Relaxed point defects in Ag2HgGeSe4 (Pmn21)

Each is one defect in a periodic cell, named by the atoms that it adds and removes. Nearby atoms may have rearranged, and its site needn't be the most stable one. Unless it was free, the lattice is the bulk crystal's, which may come from another functional.

Se in place of one Ag atom (Ag11Ge6Hg6Se25, charge +1), loosely relaxed in r2SCAN+rVV10:
48
Lattice="0 7.3279 -6.9627 8.1539 0 -6.9627 -8.1539 -7.3279 -6.9627" pbc="T T T"
Se 0.235 -0.858 -18.316
Ge -0.081 1.331 -17.529
Ag -1.737 -2.203 -17.296
Se 0.198 1.612 -15.166
Se -4.055 0.806 -14.774
Se -2.171 -2.596 -14.727
Se 5.979 4.777 -14.659
Se 1.966 -2.329 -14.361
Hg -0.592 -0.606 -14.1
Ge -4.147 -1.422 -14.014
Ag -1.84 -5.234 -13.883
Ag -2.032 2.183 -13.835
Ag 2.337 2.465 -13.728
Se -4.354 -1.623 -11.608
Se 4.15 5.841 -11.572
Se 4.13 -1.407 -11.533
Se -0.128 -0.904 -11.388
Se -2.003 -4.849 -11.319
Se -1.892 2.522 -11.264
Se 6.267 2.537 -11.286
Se 1.932 2.451 -11.195
Se 1.996 -4.722 -11.002
Hg -3.601 0.655 -10.688
Hg -4.163 -6.384 -10.57
Hg 4.179 1.051 -10.564
Ge 0.004 1.272 -10.493
Ag -2.13 -2.3 -10.372
Ag 1.945 5.024 -10.381
Ag 1.904 -2.066 -10.314
Ag -6.467 -2.643 -9.949
Se -7.858 -5.941 -8.229
Se -0.07 1.434 -8.119
Se -4.2 0.796 -7.986
Se -2.218 -2.591 -7.787
Se 2.179 -2.418 -7.768
Se 4.126 0.951 -7.831
Se 2.078 4.801 -7.817
Hg -0.093 -1.015 -7.194
Hg -0.118 6.375 -7.169
Ge 4.1 -1.241 -6.991
Ge -4.029 -1.296 -6.941
Ag -2.31 2.183 -6.861
Ag 2.118 2.327 -6.921
Se -5.694 -4.501 -6.342
Se -0.015 -0.984 -4.477
Se 1.866 2.429 -4.343
Ge -0.047 1.192 -3.595
Ag -1.916 -2.274 -3.26

Se in place of one Hg atom (Ag12Ge6Hg5Se25, charge +2), relaxed in r2SCAN+rVV10:
48
Lattice="0 7.3279 -6.9627 8.1539 0 -6.9627 -8.1539 -7.3279 -6.9627" pbc="T T T"
Se -0.051 -0.865 -18.315
Ge -0.023 1.317 -17.429
Se -0.054 -5.82 -15.051
Se 0.018 1.465 -15.041
Se -4.14 0.908 -14.835
Se 4.072 0.982 -14.783
Se 6.057 4.832 -14.799
Se -2.238 -2.565 -14.725
Se 2.147 -2.484 -14.696
Hg -0.119 -1.03 -14.315
Ge -4.092 -1.265 -13.947
Ag -2.166 2.253 -13.766
Ag -2.237 -5.07 -13.733
Ag 2.149 2.353 -13.675
Se 4.093 -1.523 -11.565
Se -4.137 -1.424 -11.554
Se 4.046 5.868 -11.598
Se 0.049 -0.991 -11.468
Se 6.268 2.494 -11.303
Se -1.931 -4.773 -11.189
Se 1.886 -4.811 -11.21
Se -1.883 2.51 -11.183
Se 1.976 2.368 -11.102
Hg -4.021 -6.334 -10.623
Hg 4.254 0.91 -10.58
Hg -4.096 1.041 -10.614
Ge -0.005 1.174 -10.597
Ag -6.323 -2.26 -10.298
Ag -1.913 -2.198 -10.348
Ag 6.186 5.037 -10.329
Ag 1.897 -2.293 -10.234
Ag 2.033 4.884 -10.238
Se 0.086 1.184 -8.104
Se 4.014 0.853 -7.867
Se 2.239 -2.594 -7.756
Se -2.253 -2.466 -7.799
Se 2.119 4.834 -7.681
Hg -0.031 6.394 -7.148
Ge 4.115 -1.355 -7.038
Ge -4.18 -1.204 -6.968
Ag -1.984 2.31 -6.95
Se -0.437 -0.939 -6.95
Ag -6.05 -4.998 -6.804
Ag 2.169 2.323 -6.781
Se 0.273 -0.865 -4.359
Se 1.95 2.542 -4.218
Ag -1.764 -2.167 -3.453
Ge 0.033 1.362 -3.501

Se in place of one Hg atom (Ag12Ge6Hg5Se25, charge +1, atomic moments summing to 0.7 μB), relaxed in r2SCAN+rVV10:
48
Lattice="0 7.3279 -6.9627 8.1539 0 -6.9627 -8.1539 -7.3279 -6.9627" pbc="T T T"
Se -0.025 -0.885 -18.302
Ge -0.01 1.299 -17.432
Se -0.038 -5.829 -15.057
Se 0.028 1.473 -15.049
Se -4.142 0.889 -14.858
Se 6.064 4.84 -14.803
Se -2.224 -2.552 -14.701
Se 2.099 -2.485 -14.687
Hg -0.127 -0.992 -14.221
Ge -4.098 -1.273 -13.945
Ag -2.169 2.211 -13.783
Ag 2.202 2.357 -13.753
Ag -2.221 -5.071 -13.737
Se 4.087 -1.526 -11.572
Se -4.116 -1.414 -11.555
Se 4.093 5.854 -11.606
Se 0.064 -0.961 -11.42
Se 6.258 2.48 -11.277
Se -1.922 -4.791 -11.189
Se 1.893 -4.813 -11.206
Se 1.97 2.404 -11.181
Se -1.871 2.523 -11.221
Hg -4.039 -6.348 -10.667
Hg 4.19 0.918 -10.603
Hg -4.061 1.056 -10.625
Ge 0.018 1.216 -10.563
Ag -6.279 -2.289 -10.295
Ag -1.908 -2.217 -10.348
Ag 6.212 5.008 -10.305
Ag 1.912 -2.298 -10.209
Ag 2.063 4.882 -10.227
Se 0.072 1.301 -8.133
Se -4.064 0.929 -7.854
Se 4.04 0.854 -7.875
Se -2.266 -2.51 -7.784
Se 2.21 -2.539 -7.713
Se 2.125 4.831 -7.671
Hg -0.033 6.394 -7.124
Ge 4.115 -1.355 -7.044
Ge -4.189 -1.248 -6.984
Se -0.638 -0.832 -6.89
Ag -2.038 2.349 -6.92
Ag -6.023 -5 -6.803
Ag 2.177 2.3 -6.795
Se 0.276 -0.894 -4.376
Se 1.933 2.519 -4.228
Ag -1.77 -2.177 -3.457
Ge 0.021 1.316 -3.509

Se in place of one Ge atom (Ag12Ge5Hg6Se25, charge +1, atomic moments summing to 0.7 μB), loosely relaxed in r2SCAN+rVV10:
48
Lattice="0 7.3279 -6.9627 8.1539 0 -6.9627 -8.1539 -7.3279 -6.9627" pbc="T T T"
Se 0.104 -0.976 -18.649
Se 0 1.086 -17.424
Se 0.014 -6.033 -15.084
Se 3.958 0.859 -14.863
Se -4.142 0.939 -14.828
Se 0.141 1.736 -14.812
Se -2.052 -2.378 -14.712
Se 2.034 -2.433 -14.654
Se 5.894 4.71 -14.739
Ge -4.047 -1.253 -13.997
Hg -0.025 -0.725 -13.933
Ag -2.01 -4.91 -13.809
Ag -2.132 2.208 -13.778
Ag 2.324 2.445 -13.618
Se -4.217 -1.478 -11.601
Se 4.02 -1.485 -11.576
Se 4.15 5.925 -11.549
Se 1.868 -4.918 -11.218
Se -1.874 -4.721 -11.233
Se -0.001 -0.95 -11.234
Se -1.882 2.517 -11.216
Se 6.259 2.527 -11.217
Se 1.948 2.448 -11.085
Hg -3.986 -6.262 -10.645
Hg -3.949 0.97 -10.643
Hg 4.168 0.953 -10.554
Ge 0.005 1.259 -10.42
Ag 1.954 5.023 -10.378
Ag -6.428 -2.356 -10.258
Ag -2.102 -2.209 -10.305
Ag 6.402 5.106 -10.332
Ag 1.949 -2.404 -10.247
Se -0.062 1.461 -8.047
Se 4.16 0.958 -7.823
Se 2.304 4.731 -7.818
Se -2.233 -2.552 -7.741
Se 2.166 -2.421 -7.666
Hg 0.009 6.052 -7.568
Hg -0.124 -1.007 -7.144
Ge -4.135 -1.306 -7.001
Ge 4.111 -1.229 -6.978
Ag -6.096 -4.942 -6.844
Ag -2.287 2.19 -6.785
Ag 2.132 2.246 -6.824
Se 0.019 -0.907 -4.408
Se 1.929 2.496 -4.255
Ge 0.014 1.282 -3.545
Ag -1.934 -2.254 -3.363

Ag in place of one Se atom (Ag13Ge6Hg6Se23, charge +1), relaxed in r2SCAN+rVV10:
48
Lattice="0 7.3279 -6.9627 8.1539 0 -6.9627 -8.1539 -7.3279 -6.9627" pbc="T T T"
Se 0.108 -0.937 -18.325
Ge 0.043 1.252 -17.471
Ag -1.829 -2.155 -17.097
Se 0.032 -5.915 -15.086
Se 0.075 1.533 -15.087
Se -3.926 0.854 -14.913
Se 3.98 0.914 -14.867
Se 2.223 -2.556 -14.66
Se 5.942 4.802 -14.733
Se -2.062 -2.473 -14.519
Hg 0.193 -0.954 -14.348
Ge -4.086 -1.28 -13.966
Ag -2.169 -5.085 -13.928
Ag -2.088 2.167 -13.645
Ag 2.226 2.394 -13.65
Ag -1.334 -0.765 -11.903
Se -4.005 -1.248 -11.55
Se 3.848 -1.078 -11.575
Se 4.09 5.79 -11.518
Se 1.863 -4.851 -11.421
Se -1.878 -4.927 -11.346
Se -1.814 2.685 -11.171
Se 6.353 2.668 -11.238
Se 1.738 2.509 -11.147
Hg -4.079 -6.375 -10.729
Hg 4.098 1.441 -10.661
Ge -0.089 1.012 -10.583
Hg -3.988 1.344 -10.59
Ag -6.15 -2.364 -10.279
Ag 1.857 5.043 -10.278
Ag 2.428 -2.689 -10.154
Ag -2.375 -2.737 -10.104
Se -0.105 1.488 -8.177
Se 4.015 0.876 -7.885
Se 2.194 4.795 -7.705
Se -2.15 -2.509 -7.576
Se 2.109 -2.443 -7.643
Hg -0.057 6.271 -7.215
Hg -0.039 -0.835 -7.082
Ag -5.888 -5.134 -7.012
Ge 4.072 -1.279 -6.95
Ge -4.071 -1.233 -6.97
Ag 2.036 2.223 -6.877
Ag -2.227 2.271 -6.808
Se -0.075 -0.913 -4.354
Se 1.94 2.477 -4.295
Ge 0.015 1.287 -3.539
Ag -2.234 -2.073 -3.363

Ag in place of one Se atom (Ag13Ge6Hg6Se23, charge +3), loosely relaxed in r2SCAN+rVV10:
48
Lattice="0 7.3279 -6.9627 8.1539 0 -6.9627 -8.1539 -7.3279 -6.9627" pbc="T T T"
Se -0.195 -0.791 -18.326
Ge -0.039 1.359 -17.417
Ag 2.101 2.453 -16.378
Se 0.051 -5.874 -15.066
Se -3.863 0.797 -15.011
Se -0.273 1.502 -14.985
Se 4.043 0.988 -14.864
Se 6.039 4.775 -14.733
Se -2.141 -2.577 -14.617
Se 2.036 -2.392 -14.646
Ge -4.053 -1.316 -13.974
Hg -0.119 -0.923 -13.913
Ag -2.184 -5.174 -13.811
Ag 1.875 2.103 -13.566
Ag -2.409 2.3 -13.58
Se 4.048 -1.595 -11.624
Se -4.418 -1.334 -11.593
Se 4.112 5.865 -11.571
Se -1.861 -4.713 -11.291
Se -0.11 -0.922 -11.22
Se 6.309 2.466 -11.219
Se 2.127 2.386 -11.076
Se -1.692 2.654 -11.146
Hg -4.018 -6.264 -10.931
Hg -3.35 0.762 -10.607
Hg 4.348 0.802 -10.553
Ag -2.267 -2.244 -10.371
Ge 0.159 1.284 -10.405
Ag 1.964 4.966 -10.331
Ag -6.572 -2.263 -10.238
Ag 1.966 -2.049 -10.165
Ag 6.213 4.98 -10.228
Se 0.057 1.39 -8.028
Se 4.015 0.81 -7.86
Se -2.296 -2.552 -7.79
Se 2.165 4.857 -7.755
Se 2.145 -2.618 -7.69
Ag -5.727 -4.903 -7.575
Hg -0.199 -1.069 -7.198
Hg -0.012 6.331 -7.172
Ge 4.12 -1.384 -7.014
Ge -4.147 -1.241 -7.042
Ag -2.096 2.288 -6.812
Ag 2.185 2.374 -6.82
Se 0.124 -0.913 -4.456
Se 1.961 2.566 -4.231
Ge 0.088 1.256 -3.539
Ag -1.88 -2.054 -3.32

Ag in place of one Se atom (Ag13Ge6Hg6Se23, charge -1), loosely relaxed in r2SCAN+rVV10:
48
Lattice="0 7.3279 -6.9627 8.1539 0 -6.9627 -8.1539 -7.3279 -6.9627" pbc="T T T"
Se 0.207 -1.024 -18.338
Ge 0.033 1.137 -17.361
Se 0.045 -5.935 -15.063
Se -0.041 0.958 -15.039
Se -2.026 -2.448 -14.858
Se 3.8 1.023 -14.866
Se -3.964 0.967 -14.776
Se 5.942 4.837 -14.778
Ag -1.858 2.644 -14.138
Ag -2.171 -4.903 -14.003
Ge -3.858 -1.264 -13.991
Ag 1.689 2.604 -13.946
Hg 0.287 -1.813 -13.069
Se 3.965 -1.331 -11.654
Se 3.915 5.696 -11.715
Se -3.672 -1.299 -11.577
Se -1.904 2.702 -11.452
Se -1.967 -5.251 -11.405
Se 1.725 2.493 -11.335
Se 1.822 -4.808 -11.171
Se 6.251 2.546 -11.205
Ag -1.06 -1.134 -10.809
Hg 3.959 1.174 -10.797
Ag 1.568 -2.05 -10.626
Hg -3.982 1.29 -10.639
Hg -4.183 -6.632 -10.479
Ag 6.197 5.171 -10.489
Ag -5.849 -2.23 -10.418
Ge -0.196 1.221 -10.446
Ag 1.775 4.907 -10.174
Ag -2.472 -3.367 -9.82
Se -0.114 2.052 -8.109
Se 2.033 -2.263 -7.997
Se 4.024 0.953 -7.961
Se -5.758 -2.617 -7.888
Se -1.932 -2.019 -7.764
Se 2.319 4.858 -7.64
Ge -4.079 -1.175 -7.084
Ge 4.039 -1.236 -7.128
Hg 0.421 -0.278 -7.088
Hg 0.021 6.258 -7.137
Ag -5.968 -5.064 -6.752
Ag -2.401 2.254 -6.778
Ag 2.168 2.285 -6.745
Se 0.037 -0.87 -4.429
Se 1.979 2.463 -4.191
Ge 0.01 1.304 -3.516
Ag -2.015 -2.168 -3.423

Ag in place of one Se atom (Ag13Ge6Hg6Se23, charge -3), relaxed in r2SCAN+rVV10:
48
Lattice="0 7.3279 -6.9627 8.1539 0 -6.9627 -8.1539 -7.3279 -6.9627" pbc="T T T"
Se -0.056 -1.031 -18.05
Ge -0.001 1.354 -17.451
Se -3.807 0.733 -14.962
Se 0.083 1.348 -14.977
Se 0.164 -5.96 -14.928
Se 2.227 -2.388 -14.752
Se -2.19 -2.577 -14.687
Se 6.006 4.769 -14.629
Ge -4.035 -1.345 -13.875
Ag 2.384 2.247 -13.774
Ag -2.008 -5.032 -13.739
Hg -0.064 -0.813 -13.643
Ag -1.997 2.28 -13.643
Ag 1.319 -4.253 -11.799
Se 4.481 -1.251 -11.666
Se -3.94 -0.902 -11.575
Se 3.753 5.516 -11.641
Se -0.006 -2.143 -11.491
Hg -4.379 2.092 -11.54
Se -2.244 -5.13 -11.169
Se 1.742 2.383 -11.231
Se 6.219 2.508 -11.101
Se -1.747 2.717 -11.106
Se -6.2 -4.803 -11.024
Hg -4.23 -6.724 -10.712
Hg 3.893 1.111 -10.55
Ag -2.398 -2.597 -10.359
Ag -5.882 -2.168 -10.414
Ag 2.366 -1.921 -10.438
Ge -0.207 0.934 -10.411
Ag 5.935 5.101 -10.294
Ag 1.585 4.751 -10.037
Se -4.016 0.872 -8.168
Se 0.005 1.622 -7.956
Se 2.136 -2.509 -7.918
Se -2.118 -2.522 -7.766
Se 4.116 0.848 -7.766
Se 2.134 4.799 -7.514
Hg -0.082 -0.879 -7.304
Ag -5.588 -4.909 -7.211
Ge -4.023 -1.198 -7.09
Ge 4.036 -1.383 -7.032
Hg -0.056 6.318 -6.752
Ag -2.31 2.169 -6.702
Ag 2.188 2.206 -6.634
Se 0.237 -0.767 -4.418
Ge 0.006 1.344 -3.412
Ag -1.506 -2.182 -3.185

Ag in place of one Se atom (Ag13Ge6Hg6Se23, charge +2, atomic moments summing to 0.7 μB), loosely relaxed in r2SCAN+rVV10:
48
Lattice="0 7.3279 -6.9627 8.1539 0 -6.9627 -8.1539 -7.3279 -6.9627" pbc="T T T"
Se -0.152 -0.772 -18.286
Ge 0.141 1.447 -17.478
Ag 2.238 2.512 -16.436
Se 0.021 -5.898 -15.078
Se -0.264 1.488 -15.024
Se -3.862 0.813 -14.947
Se 4.066 0.977 -14.847
Se 6.044 4.796 -14.721
Se -2.173 -2.585 -14.631
Se 2.026 -2.395 -14.619
Ge -4.086 -1.322 -13.984
Hg -0.165 -0.912 -13.974
Ag -2.194 -5.158 -13.804
Ag 1.852 2.05 -13.623
Ag -2.352 2.361 -13.569
Se 4.028 -1.587 -11.615
Se -4.43 -1.385 -11.597
Se 4.09 5.876 -11.573
Se -1.826 -4.737 -11.286
Se -0.13 -0.908 -11.249
Se 6.289 2.474 -11.219
Se 2.089 2.382 -11.122
Se -1.748 2.647 -11.092
Hg -3.944 -6.265 -10.841
Hg -3.397 0.73 -10.632
Hg 4.321 0.82 -10.552
Ag -2.246 -2.277 -10.4
Ge 0.13 1.289 -10.405
Ag 1.947 4.949 -10.338
Ag -6.587 -2.327 -10.217
Ag 1.926 -2.035 -10.169
Ag 6.214 4.998 -10.241
Se 0.076 1.376 -8.027
Se 4.015 0.81 -7.86
Se -2.3 -2.544 -7.806
Se 2.135 4.853 -7.764
Se 2.162 -2.625 -7.696
Ag -5.771 -4.913 -7.581
Hg -0.174 -1.089 -7.206
Hg -0.004 6.347 -7.052
Ge 4.119 -1.376 -7.001
Ge -4.152 -1.246 -7.034
Ag -2.075 2.303 -6.818
Ag 2.205 2.382 -6.806
Se 0.104 -0.917 -4.462
Se 1.96 2.526 -4.223
Ge 0.068 1.252 -3.545
Ag -1.903 -2.032 -3.307

Ag in place of one Se atom (Ag13Ge6Hg6Se23, charge -2, atomic moments summing to 0.7 μB), relaxed in r2SCAN+rVV10:
48
Lattice="0 7.3279 -6.9627 8.1539 0 -6.9627 -8.1539 -7.3279 -6.9627" pbc="T T T"
Se 0.018 -0.844 -18.098
Ge -0.034 1.535 -17.503
Se 0.128 -5.983 -14.964
Se 0.028 1.462 -15.034
Se -3.874 0.714 -14.919
Se -2.198 -2.591 -14.683
Se 2.156 -2.423 -14.651
Se 6.018 4.74 -14.68
Hg -0.172 -0.868 -13.916
Ge -4.077 -1.373 -13.842
Ag 2.349 2.19 -13.835
Ag -2.006 -5.076 -13.73
Ag -2.092 2.244 -13.607
Ag 1.204 -3.932 -11.805
Se 4.498 -1.319 -11.614
Se 3.887 5.561 -11.612
Se -4.033 -0.95 -11.541
Se 0.011 -1.591 -11.372
Hg -4.604 2.034 -11.449
Se 1.926 2.411 -11.267
Se -2.262 -5.001 -11.17
Se 6.285 2.535 -11.184
Se -1.824 2.392 -11.06
Hg -4.217 -6.664 -10.682
Hg 4.072 1.092 -10.534
Ge 0.047 1.003 -10.441
Ag -2.305 -2.467 -10.328
Ag -5.976 -2.219 -10.33
Ag 2.4 -1.862 -10.311
Ag -1.475 4.867 -10.258
Ag 6.123 5.133 -10.305
Ag 1.71 4.798 -10.082
Se -4.043 0.799 -8.169
Se 0.02 1.464 -7.986
Se 2.159 -2.547 -7.849
Se 4.111 0.842 -7.765
Se -2.186 -2.59 -7.728
Se 2.117 4.764 -7.543
Hg -0.089 -1.022 -7.241
Ag -5.674 -4.95 -7.145
Ge 4.074 -1.392 -7.016
Ge -4.051 -1.226 -7.024
Ag -2.31 2.158 -6.792
Hg -0.078 6.283 -6.804
Ag 2.158 2.198 -6.672
Se 0.2 -0.838 -4.41
Se 1.941 2.504 -4.1
Ge 0.013 1.299 -3.443

Ag in place of one Hg atom (Ag13Ge6Hg5Se24, charge -1), relaxed in r2SCAN+rVV10:
48
Lattice="0 7.3279 -6.9627 8.1539 0 -6.9627 -8.1539 -7.3279 -6.9627" pbc="T T T"
Se 0.011 -0.912 -18.32
Ge 0.022 1.268 -17.442
Se 0.014 -5.882 -15.062
Se -0.002 1.454 -15.063
Se -4.102 0.888 -14.849
Se 4.003 0.878 -14.83
Se -2.164 -2.513 -14.696
Se 2.143 -2.492 -14.685
Se 5.982 4.787 -14.691
Hg -0.016 -0.975 -14.072
Ge -4.077 -1.281 -13.96
Ag -2.168 -5.059 -13.791
Ag -2.187 2.304 -13.792
Ag 2.152 2.394 -13.783
Se 4.047 -1.462 -11.576
Se -4.097 -1.446 -11.574
Se 4.033 5.871 -11.576
Se 0.021 -0.893 -11.341
Se 1.939 -4.856 -11.198
Se -1.876 -4.806 -11.226
Se -1.872 2.529 -11.232
Se 1.936 2.48 -11.204
Se 6.279 2.51 -11.239
Hg -4.013 -6.327 -10.659
Hg -3.974 1.01 -10.61
Hg 4.144 0.998 -10.639
Ge 0.023 1.289 -10.431
Ag -6.254 -2.341 -10.293
Ag 1.906 -2.327 -10.252
Ag -1.94 -2.248 -10.273
Ag 1.835 5.01 -10.302
Ag 6.193 5.058 -10.306
Se 0.002 1.414 -8.094
Se 4.047 0.892 -7.873
Se -2.166 -2.516 -7.721
Se 2.132 -2.454 -7.696
Se 2.169 4.835 -7.732
Ag -0.059 -1.019 -7.184
Hg -0.051 6.32 -7.18
Ge -4.059 -1.312 -7.009
Ge 4.058 -1.299 -7.013
Ag -5.986 -4.991 -6.808
Ag -2.164 2.216 -6.847
Ag 2.115 2.329 -6.83
Se 0 -0.893 -4.467
Se 1.926 2.47 -4.247
Ge 0.015 1.235 -3.525
Ag -1.916 -2.231 -3.328

Hg in place of one Se atom (Ag12Ge6Hg7Se23, charge +2), relaxed in r2SCAN+rVV10:
48
Lattice="0 7.3279 -6.9627 8.1539 0 -6.9627 -8.1539 -7.3279 -6.9627" pbc="T T T"
Se 0.081 -0.968 -18.327
Ge 0.05 1.208 -17.444
Se 0.009 -5.88 -15.079
Se 0.041 1.354 -15.047
Se -3.95 0.899 -14.834
Se 3.945 0.95 -14.847
Se -2.199 -2.629 -14.673
Se 2.202 -2.563 -14.676
Se 5.948 4.819 -14.733
Hg -0.043 -1.173 -14.456
Ge -4.051 -1.27 -13.966
Ag -2.197 -5.182 -13.854
Ag -2.055 2.377 -13.792
Ag 2.08 2.427 -13.727
Se -4.033 -1.395 -11.568
Se 3.888 -1.227 -11.606
Se 4.106 5.838 -11.573
Se 1.933 -4.952 -11.329
Se -1.853 -4.933 -11.307
Hg -0.02 -1.127 -11.31
Se 6.337 2.576 -11.278
Se 1.938 2.536 -11.171
Se -1.87 2.593 -11.223
Hg -4.042 -6.376 -10.601
Hg -3.944 1.051 -10.58
Hg 4.234 1.184 -10.548
Ge 0.016 1.428 -10.389
Ag -6.165 -2.354 -10.284
Ag 1.965 5.063 -10.319
Ag 6.296 5.073 -10.252
Ag -2.202 -2.62 -10.235
Ag 2.21 -2.645 -10.24
Se -0.016 1.559 -8.026
Se 3.937 0.901 -7.859
Se -2.133 -2.418 -7.694
Se 2.085 -2.433 -7.709
Se 2.167 4.894 -7.74
Hg -0.07 6.336 -7.165
Ge 4.057 -1.278 -7
Ge -4.103 -1.22 -7.024
Hg -0.02 -0.852 -7.033
Ag -5.937 -5.1 -6.929
Ag -2.247 2.284 -6.861
Ag 2.131 2.45 -6.777
Se -0.044 -0.956 -4.34
Se 1.953 2.451 -4.219
Ge 0.017 1.26 -3.524
Ag -2.169 -2.131 -3.358

Hg in place of one Se atom (Ag12Ge6Hg7Se23, charge -2), loosely relaxed in r2SCAN+rVV10:
48
Lattice="0 7.3279 -6.9627 8.1539 0 -6.9627 -8.1539 -7.3279 -6.9627" pbc="T T T"
Se -0.025 -1.009 -17.982
Ge 0.278 1.378 -17.271
Se -3.888 0.752 -14.903
Se -0.063 1.315 -14.801
Se 6.091 4.797 -14.722
Se -2.243 -2.646 -14.603
Hg -0.112 -1.111 -13.873
Ge -4.088 -1.325 -13.813
Ag -2.062 -5.177 -13.674
Ag 2.247 2.046 -13.745
Ag -2.18 2.267 -13.492
Hg 0.589 -3.752 -12.37
Se 4.323 -1.431 -11.649
Se 3.892 5.589 -11.635
Se -3.938 -0.849 -11.543
Hg -4.94 2.203 -11.286
Se 2.012 2.48 -11.16
Se 6.305 2.481 -11.202
Se -2.013 -5.075 -11.086
Se -0.041 -0.944 -11.109
Se -1.902 2.435 -10.944
Hg -4.06 -6.643 -10.67
Ag -5.873 -2.248 -10.602
Hg 4.153 0.986 -10.567
Ag -2.279 -2.545 -10.451
Ag 2.198 -2.128 -10.383
Ge 0.07 1.316 -10.368
Ag 6.032 4.999 -10.221
Ag 1.712 4.956 -10.059
Se -3.978 0.886 -8.096
Se -8.034 -5.997 -8.038
Se 0.123 1.35 -7.958
Se 2.23 -2.702 -7.866
Se -5.897 -2.336 -7.939
Se -2.188 -2.635 -7.775
Se 4.106 0.781 -7.81
Se 2.102 4.825 -7.523
Hg -0.011 -1.212 -7.391
Ag -5.657 -4.852 -7.229
Ge -4.004 -1.198 -7.081
Ge 4.105 -1.448 -7.045
Ag -2.174 2.25 -6.83
Ag 2.259 2.283 -6.699
Hg -0.093 6.362 -6.648
Se 0.171 -0.841 -4.504
Se 2.009 2.451 -4.119
Ge 0.057 1.265 -3.475
Ag -1.556 -2.384 -3.396

Hg in place of one Se atom (Ag12Ge6Hg7Se23, charge +1, atomic moments summing to 0.7 μB), relaxed in r2SCAN+rVV10:
48
Lattice="0 7.3279 -6.9627 8.1539 0 -6.9627 -8.1539 -7.3279 -6.9627" pbc="T T T"
Se 0.069 -0.969 -18.328
Ge 0.056 1.201 -17.43
Se 0.004 -5.873 -15.071
Se 0.065 1.304 -15.033
Se 3.925 0.929 -14.876
Se -3.929 0.909 -14.817
Se -2.229 -2.645 -14.708
Se 5.93 4.824 -14.719
Hg -0.019 -1.246 -14.43
Ge -4.042 -1.265 -13.955
Ag -2.205 -5.189 -13.825
Ag -2.01 2.382 -13.78
Ag 2.105 2.43 -13.705
Se -4.012 -1.394 -11.561
Se 3.91 -1.209 -11.602
Se 4.066 5.834 -11.579
Hg 0.04 -1.287 -11.472
Se 1.947 -4.967 -11.303
Se -1.857 -4.943 -11.276
Se 6.326 2.574 -11.266
Se -1.85 2.627 -11.213
Se 1.879 2.573 -11.156
Hg -4.039 -6.395 -10.584
Hg -3.878 1.077 -10.63
Hg 4.137 1.26 -10.604
Ge -0.006 1.279 -10.408
Ag -6.166 -2.339 -10.31
Ag 1.914 5.086 -10.277
Ag 6.263 5.077 -10.285
Ag -2.177 -2.602 -10.213
Ag 2.245 -2.639 -10.226
Se -0.043 1.664 -8.02
Se 3.936 0.906 -7.877
Se -5.892 -2.594 -7.752
Se -2.089 -2.396 -7.673
Se 2.062 -2.418 -7.697
Se 2.171 4.905 -7.709
Hg -0.086 6.336 -7.17
Hg -0.005 -0.736 -7.068
Ge 4.037 -1.263 -7
Ge -4.082 -1.225 -7.019
Ag -5.936 -5.114 -6.907
Ag -2.31 2.282 -6.843
Ag 2.138 2.441 -6.761
Se -0.06 -0.935 -4.351
Se 1.958 2.449 -4.199
Ge 0.013 1.265 -3.522
Ag -2.165 -2.142 -3.349

Hg in place of one Se atom (Ag12Ge6Hg7Se23, charge -1, atomic moments summing to 0.7 μB), relaxed in r2SCAN+rVV10:
48
Lattice="0 7.3279 -6.9627 8.1539 0 -6.9627 -8.1539 -7.3279 -6.9627" pbc="T T T"
Se -0.037 -0.994 -18.103
Ge 0.03 1.319 -17.369
Se -3.86 0.735 -14.856
Se -0.008 1.441 -14.933
Se 2.226 -2.388 -14.804
Se 6.062 4.771 -14.716
Se -2.148 -2.604 -14.601
Hg -0.058 -0.995 -13.946
Ge -4.05 -1.366 -13.792
Ag 2.302 2.123 -13.771
Ag -1.951 -5.146 -13.686
Ag -2.139 2.304 -13.562
Hg 0.655 -3.799 -12.207
Se 4.311 -1.476 -11.618
Se 3.953 5.622 -11.614
Se -3.948 -0.965 -11.505
Se -0.027 -0.941 -11.203
Hg -4.964 2.012 -11.155
Se 2.004 2.457 -11.199
Se 6.276 2.455 -11.207
Se -2.143 -5.078 -11.095
Se -1.918 2.424 -11.019
Hg -4.227 -6.624 -10.592
Ag -5.953 -2.234 -10.5
Hg 4.121 0.941 -10.532
Ag -2.15 -2.51 -10.406
Ge 0.045 1.312 -10.415
Ag 2.173 -2.041 -10.324
Ag 6.085 4.966 -10.226
Ag 1.772 4.911 -10.094
Se -4.019 0.845 -8.123
Se -7.96 -5.966 -8.048
Se 0.06 1.397 -8.009
Se -2.166 -2.591 -7.763
Se 2.227 -2.627 -7.83
Se 4.156 0.837 -7.781
Se 2.152 4.797 -7.555
Hg 0.004 -1.132 -7.319
Ag -5.582 -4.874 -7.103
Ge 4.118 -1.393 -7.022
Ge -4.006 -1.208 -7.046
Ag -2.252 2.221 -6.829
Hg -0.064 6.328 -6.849
Ag 2.208 2.236 -6.743
Se 0.18 -0.869 -4.468
Se 1.958 2.481 -4.166
Ge 0.04 1.258 -3.488
Ag -1.568 -2.406 -3.377
